Relaxed surfaces of SrNa2Mg2Ge2 (R-3m)

Miller indices refer to the conventional cell with roughly a = 4.7 Å, c = 25.0 Å. A slab's termination, or an adsorbate's site, needn't be the most stable one. Unless it was free, the lattice is the bulk crystal's, which may come from another functional.

A (0001) slab (4 Ge, 4 Mg, 4 Na and 2 Sr atoms), relaxed in r2SCAN+rVV10:
14
Lattice="4.6866 0 0 -2.3433 4.0587 0 0 0 32.2086" pbc="T T F"
Na 0 0 7.713
Ge 2.343 1.353 9.434
Mg 0 2.706 9.35
Sr 0 0 11.537
Ge 0 2.706 13.636
Mg 2.343 1.353 13.747
Na 0 0 15.349
Na 0 2.706 16.86
Mg 2.343 1.353 18.462
Ge 0 0 18.573
Sr 0 2.706 20.672
Ge 2.343 1.353 22.775
Mg 0 0 22.858
Na 0 2.706 24.496
